Relaxed structures: amorphous Hf50Al39Si11 oxide

A learned potential made each cell by melting and quenching, and DFT then relaxed it at 0 K.

A cell of the glass, with its volume free (Al14Hf18O65Si4), relaxed in r2SCAN+rVV10:
101
Lattice="10.6103 0 0 0 10.6103 0 0 0 10.6103" pbc="T T T"
O 6.87 5.727 0.029
O 10.571 6.275 0.037
O 2.542 6.814 0.03
Si 3.756 10.577 0.092
O 2.284 0.692 0.217
Si 5.869 6.965 0.274
O 0.796 9.044 0.398
O 6.708 8.225 0.749
Al 8.316 8.782 0.77
Al 1.039 7.455 0.878
O 8.503 10.538 0.855
O 10.47 1.509 1.05
O 2.325 4.514 1.026
O 6.596 2.034 1.244
Hf 1.773 2.476 1.162
Si 5.202 2.844 1.308
O 4.256 9.796 1.417
O 4.911 6.531 1.624
O 3.757 2.305 1.731
Al 3.09 5.969 1.763
O 9.252 8.043 2.041
O 1.768 7.122 2.467
O 5.543 3.878 2.579
O 0.275 10.057 2.823
Hf 9.705 1.326 2.941
O 0.846 2.554 2.997
Al 6.095 6.632 3.106
Al 4.899 9.59 3.065
O 8.428 2.704 3.216
Si 9.713 9.01 3.234
O 7.47 5.519 3.326
O 3.008 5.098 3.375
O 10.07 5.43 3.363
O 6.26 8.377 3.403
Al 7.127 3.759 3.457
O 8.505 9.933 3.819
O 5.544 0.347 3.934
O 2.551 0.373 3.855
Hf 1.869 9.178 4.046
O 3.799 8.545 4.071
Hf 1.134 5.664 4.211
O 5.207 5.985 4.441
O 10.512 8.221 4.386
Hf 4.392 4.072 4.466
Al 8.836 5.933 4.494
Hf 1.65 1.915 4.715
Al 7.3 8.968 4.748
O 10.334 1.163 4.934
O 6.274 3.241 5.022
O 8.027 7.391 5.232
O 1.37 3.962 5.309
O 1.917 7.27 5.302
O 3.574 2.493 5.423
Hf 3.901 7.048 5.628
Hf 5.758 0.922 5.783
O 10.344 6.129 5.843
O 8.256 4.849 5.918
O 3.662 5.063 6.128
O 1.596 9.695 6.082
O 6.575 9.7 6.166
O 7.809 1.336 6.324
Hf 0.295 8.125 6.505
O 5.594 7.403 6.571
O 1.34 1.8 6.767
O 4.328 10.467 6.827
Hf 9.906 1.074 6.967
Hf 7.408 3.189 6.979
Al 9.902 4.824 7.034
Hf 7.289 6.461 7.01
O 9.423 9.504 6.957
Hf 2.454 3.743 7.125
O 9.446 3.066 7.276
O 5.616 2.261 7.512
O 3.431 7.809 7.548
Hf 2.51 0.269 7.683
O 0.823 4.623 7.867
O 6.42 4.867 7.938
Hf 5.331 8.959 7.908
O 9.003 5.946 8.197
O 7.31 8.042 8.152
O 0.648 7.469 8.3
O 3.135 2.173 8.362
Al 8.26 9.532 8.358
O 0.703 0.073 8.465
O 3.099 5.109 8.732
O 8.954 0.58 8.941
Al 4.718 2.334 9.014
Al 3.369 6.86 9.025
O 6.645 10.216 8.96
O 3.613 9.788 9.248
O 7.464 2.878 9.274
Al 9.845 7.081 9.257
Al 6.599 4.375 9.631
O 4.997 7.334 9.563
O 9.113 8.63 9.775
Hf 1.373 4.941 9.861
O 0.994 3.071 10.042
O 4.957 1.055 10.215
Hf 7.281 1.063 10.22
Hf 10.597 0.023 10.334
O 5.102 3.595 10.343

A cell of the glass, with its volume free (Al14Hf18O65Si4), relaxed in r2SCAN+rVV10:
101
Lattice="10.5896 0 0 0 10.5896 0 0 0 10.5896" pbc="T T T"
O 10.265 7.19 0.01
Hf 10.357 9.297 0.047
O 4.784 7.177 0.108
Si 4.02 2.136 0.158
O 6.995 8.264 0.158
Hf 7.258 1.025 0.462
Al 6.502 6.508 0.473
Hf 3.707 5.387 0.56
O 8.985 4.795 0.703
Al 3.438 8.416 0.669
O 5.718 4.893 0.829
O 2.837 1.462 1.028
O 5.385 2.111 1.059
O 1.053 4.66 1.082
O 2.474 7.028 1.152
O 1.379 9.631 1.212
Hf 10.294 3.29 1.289
Al 9.315 6.428 1.298
Si 1.854 0.487 1.812
Al 7.479 8.757 1.842
O 7.676 6.767 1.879
O 9.361 8.885 1.877
O 8.103 2.564 1.993
O 3.899 9.303 2.034
O 7.168 10.458 1.954
O 0.515 1.415 2.147
Hf 6.254 3.735 2.388
O 3.243 4.818 2.455
Hf 1.53 5.992 2.55
O 10.221 6.538 2.802
O 5.506 5.743 3.108
O 6.316 8.342 3.179
O 10.361 3.696 3.319
O 2.25 0.238 3.39
O 7.813 4.592 3.481
Al 3.098 9.223 3.545
O 1.84 7.896 3.702
Al 8.68 2.995 3.767
Hf 10.266 8.367 3.834
Al 0.642 1.085 4.045
O 5.122 3.257 3.956
Hf 7.098 6.394 4.062
O 9.549 1.542 4.404
Hf 4.032 5.075 4.375
O 1.731 5.336 4.522
O 8.47 7.975 4.478
Si 5.984 9.151 4.539
Al 0.727 3.891 4.821
O 4.365 9.327 4.798
O 0.318 10.08 4.775
O 7.461 2.567 4.991
O 1.503 2.299 5.086
O 6.921 10.327 5.061
O 3.7 6.802 5.332
O 5.995 5.205 5.556
O 6.235 7.865 5.62
Al 1.877 6.96 5.654
O 0.184 7.645 5.729
O 10.02 4.279 5.863
Hf 8.398 0.868 5.965
Hf 5.78 3.135 5.974
O 3.569 3.944 5.951
O 8.254 6.327 6.31
Al 7.976 8.155 6.34
Al 4.166 8.215 6.436
O 4.346 1.674 6.499
Al 2.559 1.977 6.546
O 2.378 8.512 6.53
O 9.007 9.514 6.638
Hf 0.561 9.532 6.767
Si 9.129 5.064 6.882
O 6.937 1.633 7.169
O 1.742 5.931 7.16
O 2.089 0.355 7.292
O 9.929 1.074 7.371
O 7.861 4.177 7.434
O 4.962 9.569 7.444
Hf 6.343 5.955 7.499
O 5.229 4.234 7.844
O 4.679 7.045 7.842
O 2.068 3.014 7.874
Hf 3.185 4.564 7.919
Hf 5.404 0.793 7.995
O 7.155 7.935 7.967
O 9.836 5.412 8.326
O 0.463 8.577 8.656
Hf 0.809 6.59 8.862
Al 2.53 0.042 9.011
Al 10.117 1.249 9.089
Hf 5.67 8.539 9.181
O 3.886 1.249 9.35
Hf 8.244 4.103 9.485
O 2.507 5.777 9.511
O 7.054 5.787 9.481
O 0.933 0.361 9.703
O 7.111 2.611 9.735
O 3.393 9.217 9.694
O 6.189 10.495 9.657
O 9.915 2.795 9.903
O 9.032 0.211 10.18
O 3.635 3.608 10.215

A cell of the glass, with its volume free (Al14Hf18O65Si4), relaxed in r2SCAN+rVV10:
101
Lattice="10.7103 0 0 0 10.7103 0 0 0 10.7103" pbc="T T T"
O 10.493 7.099 0.025
O 10.455 3.893 0.125
O 9.669 9.605 0.058
O 5.137 8.065 0.216
Hf 2.538 1.225 0.323
O 6.676 0.145 0.394
O 7.42 4.76 0.442
Al 6.662 9.045 0.361
O 1.612 9.318 0.903
Hf 3.724 3.946 1.102
Al 10.649 8.595 1.178
O 9.064 1.611 1.262
O 5.053 5.352 1.405
O 2.039 2.839 1.472
Al 9.49 3.344 1.508
O 1.97 5.397 1.629
Al 6.585 4.449 1.99
O 5.58 2.808 2.131
Hf 5.253 7.22 2.115
O 3.434 8.165 2.114
O 6.756 8.575 2.102
O 3.184 0.721 2.325
Hf 7.224 1.379 2.292
O 7.996 3.463 2.544
O 10.367 7.675 2.681
O 0.309 10.278 2.766
Hf 2.254 9.736 2.963
O 5.649 0.339 3.107
O 10.294 3.711 3.081
Al 4.435 1.743 3.164
Hf 1.533 4.147 3.173
O 6.663 5.79 3.16
O 8.184 10.521 3.274
O 3.531 3.513 3.41
Al 9.792 10.588 3.952
O 5.268 7.806 4.059
Hf 6.555 9.442 4.05
Si 0.008 7.855 4.241
O 7.238 2.042 4.337
O 1.577 8.284 4.35
O 1.816 5.628 4.511
O 3.646 9.605 4.546
Hf 8.756 3.306 4.677
O 10.006 1.465 4.805
O 4.284 5.732 4.774
O 4.325 1.756 4.976
Hf 6.298 6.108 5.047
O 9.849 9.115 4.959
O 1.726 0.56 5.093
O 1.337 3.172 5.06
Al 4.019 3.983 5.137
Hf 3.365 7.481 5.123
O 7.47 7.835 5.314
O 10.303 6.791 5.405
Al 3.402 0.321 5.542
O 7.969 5.058 5.474
Si 0.742 1.746 5.589
O 5.682 3.903 5.686
O 6.574 10.457 5.827
Hf 6.157 1.885 6.165
Al 9.026 7.897 6.233
O 10.069 4.153 6.319
Hf 1.15 5.041 6.326
O 8.01 2.673 6.625
O 4.646 7.853 6.587
O 3.065 4.168 6.698
O 2.129 6.88 6.895
O 4.074 0.09 7.069
Al 8.716 4.98 7.098
O 0.549 1.809 7.167
O 8.629 9.129 7.53
Al 7.134 9.961 7.45
O 8.94 6.632 7.63
Al 4.444 9.222 7.63
O 5.055 2.29 7.932
O 7.073 0.888 8.041
Si 1.836 7.768 8.239
O 0.382 8.375 8.192
Al 8.039 2.325 8.394
Hf 3.81 3.707 8.533
O 0.856 4.661 8.505
O 2.984 8.893 8.526
O 8.14 4.227 8.607
O 5.832 9.596 8.629
Hf 0.472 2.634 8.96
O 2.407 2.267 9.122
O 5.505 4.737 9.123
O 9.388 1.608 9.193
Hf 9.317 7.981 9.213
Hf 5.523 0.939 9.539
Si 6.896 4.23 9.738
O 2.178 7.049 9.698
O 6.893 2.57 9.85
O 2.968 4.668 10.13
O 7.638 8.039 10.095
O 3.871 10.523 10.343
O 0.673 1.111 10.463
Hf 1.049 5.47 10.531
O 4.313 2.371 10.615
Al 9.722 0.631 10.658
Hf 3.251 8.606 10.663

A cell of the glass, with its volume free (Al14Hf18O65Si4), relaxed in r2SCAN+rVV10:
101
Lattice="10.5755 0 0 0 10.5755 0 0 0 10.5755" pbc="T T T"
O 7.343 0.634 0.067
O 8.624 3.124 0.306
Hf 9.944 7.291 0.457
O 4.428 10.535 0.557
O 0.028 5.132 0.67
O 2.847 5.349 0.665
O 6.677 8.799 0.679
O 5.298 2.719 0.757
Al 1.531 4.105 0.899
Al 8.763 4.823 0.921
O 5.208 6.127 0.939
O 2.042 0.724 0.952
O 1.02 8.434 1.055
O 9.892 0.411 1.159
O 8.111 6.523 1.217
Al 9.524 2.095 1.464
Al 6.414 7.251 1.503
O 2.942 2.958 1.569
O 0.449 2.906 1.873
Hf 7.902 10.285 1.863
Al 3.754 6.158 2.021
Al 1.754 1.843 2.309
O 8.815 8.652 2.321
Al 4.682 3.113 2.38
O 4.694 8.067 2.387
O 10.54 6.909 2.532
Hf 4.04 9.988 2.464
O 8.254 1.756 2.666
O 8.671 4.615 2.695
Si 1.261 7.962 2.712
O 2.104 9.48 2.883
O 2.473 6.884 2.983
O 4.477 1.434 3.105
O 4.097 4.753 3.091
O 6.624 6.696 3.209
O 6.275 10.066 3.2
O 6.169 3.58 3.295
Hf 8.702 6.844 3.439
Al 7.886 3.286 3.539
O 1.774 1.338 3.914
Hf 5.812 8.218 4.329
O 9.781 0 4.397
O 1.053 8.126 4.49
O 4.223 9.768 4.57
Hf 1.131 10.248 4.631
Hf 5.412 0.844 4.85
Hf 5.243 4.753 4.754
Al 2.448 6.988 4.89
O 7.814 8.217 4.902
O 4.282 6.869 5.005
O 7.954 3.323 5.238
O 2.102 5.297 5.215
O 9.178 5.945 5.175
O 5.114 2.851 5.505
O 7.295 0.399 5.564
Si 8.906 0.309 5.715
O 6.463 5.993 5.779
Si 8.04 5.996 6.271
O 5.822 8.585 6.359
O 1.43 0.217 6.527
O 9.509 1.58 6.529
Si 2.458 4.626 6.617
O 4.375 0.757 6.679
O 2.659 7.917 6.739
Al 7.575 8.729 6.698
O 4.133 4.881 6.805
O 9.199 9.637 6.792
O 2.294 3.03 6.871
Al 8.422 3.075 6.886
Hf 4.676 7.153 7.192
O 8.015 4.786 7.367
O 8.106 7.167 7.429
Hf 4.805 2.554 7.484
Hf 3.025 9.98 7.605
Hf 0.777 1.871 7.743
O 1.547 5.468 7.69
O 6.913 2.536 7.875
O 10.013 3.423 7.857
O 7.343 9.645 8.342
Al 1.881 7.292 8.395
O 4.55 9.022 8.497
Al 9.062 9.93 8.594
O 5.88 6.524 8.663
O 2.443 0.98 8.838
Al 7.439 5.726 8.772
O 3.457 6.668 8.866
O 1.762 9.05 8.936
O 10.277 0.605 8.96
O 5.205 1.252 9.149
O 3.98 3.451 9.146
Hf 0.151 4.841 9.096
O 0.522 6.842 9.384
O 8.893 5.655 9.729
Hf 5.889 9.889 9.745
O 1.311 3.339 9.811
O 6.545 4.512 9.791
Hf 4.526 5.297 9.835
Hf 6.812 2.514 9.993
O 9.571 8.954 9.953
Hf 3.571 1.765 10.425
Hf 0.768 10.135 10.443

A cell of the glass, with its volume free (Al14Hf18O65Si4), relaxed in r2SCAN+rVV10:
101
Lattice="10.654 0 0 0 10.654 0 0 0 10.654" pbc="T T T"
Al 1.311 4.893 0.077
O 1.472 0.964 0.368
O 0.764 3.282 0.418
O 4.665 0.292 0.645
O 10.022 7.373 0.579
O 7.796 5.72 0.714
O 8.817 0.544 0.842
O 6.394 2.454 0.759
Al 4.144 4.288 0.755
O 7.283 8.42 0.847
Al 9.936 2.052 0.886
Hf 3.042 7.55 1.126
O 8.702 3.323 1.197
O 1.73 5.997 1.337
Hf 9.147 9.115 1.27
Si 5.228 1.535 1.443
O 3.937 2.616 1.467
O 5.055 7.702 1.467
Al 9.276 6.156 1.679
O 2.698 9.496 1.695
Hf 2 1.9 2.14
O 3.934 5.298 2.232
O 0.015 1.927 2.53
Hf 7.369 2.923 2.709
O 10.446 5.255 2.735
O 10.545 9.143 2.795
O 6.007 1.265 2.864
O 8.471 7.193 2.868
Hf 6.442 8.132 2.851
O 1.835 3.555 3.141
O 7.997 9.523 3.107
O 2.572 7.441 3.184
O 5.827 3.944 3.36
Hf 1.845 5.549 3.424
Hf 1.76 9.258 3.527
O 2.578 0.656 3.59
Si 4.9 5.228 3.591
O 8.452 1.727 3.802
O 5.742 6.569 3.818
Hf 10.318 3.472 3.936
O 8.407 4.237 4.036
O 5.606 9.49 4.12
Hf 7.286 0.251 4.412
Hf 9.274 8.206 4.455
O 3.797 5.005 4.775
O 0.55 7.93 5.01
O 0.891 4.864 5.103
Al 2.309 0.815 5.333
O 2.954 9.078 5.303
O 0.801 10.633 5.305
O 8.82 9.923 5.466
Al 7.722 4.258 5.646
O 7.87 7.357 5.636
Al 4.663 9.88 5.61
O 10.378 2.811 5.836
O 6.069 0.596 5.953
O 2.346 2.397 6.017
O 6.227 5.034 6.027
O 7.689 2.649 6.339
Al 1.593 8.49 6.359
O 3.634 0.43 6.46
Al 1.321 3.753 6.466
Al 4.485 4.602 6.456
Al 10.171 10.428 6.476
O 5.483 8.822 6.796
O 8.922 4.844 6.851
Hf 6.432 6.927 6.957
O 2.831 4.46 7.243
Al 6.459 1.788 7.284
O 4.956 2.854 7.278
Al 3.433 1.945 7.387
O 4.602 6.189 7.38
O 0.42 9.3 7.496
O 9.322 0.784 7.599
O 1.956 7.398 7.643
Hf 9.396 2.842 7.703
O 0.729 3.221 8.117
O 9.412 7.067 8.218
Si 8.792 5.63 8.279
Si 5.647 9.444 8.326
O 6.619 0.11 8.463
O 7.172 5.752 8.632
Hf 2.962 5.988 8.592
O 7.515 2.414 8.835
O 2.659 1.446 8.911
O 6.445 8.121 8.874
O 4.216 9.709 8.933
Hf 0.3 7.937 9.172
O 9.212 4.42 9.283
O 1 5.977 9.419
Hf 8.509 0.4 9.45
Al 1.167 2.232 9.585
O 9.994 1.824 9.7
O 9.553 9.422 9.809
O 2.935 4.402 10.15
O 4.094 6.868 10.063
O 1.972 8.598 10.199
Hf 7.411 3.932 10.311
Hf 2.967 10.384 10.334
Hf 6.179 6.923 10.53
O 5.613 4.814 10.62
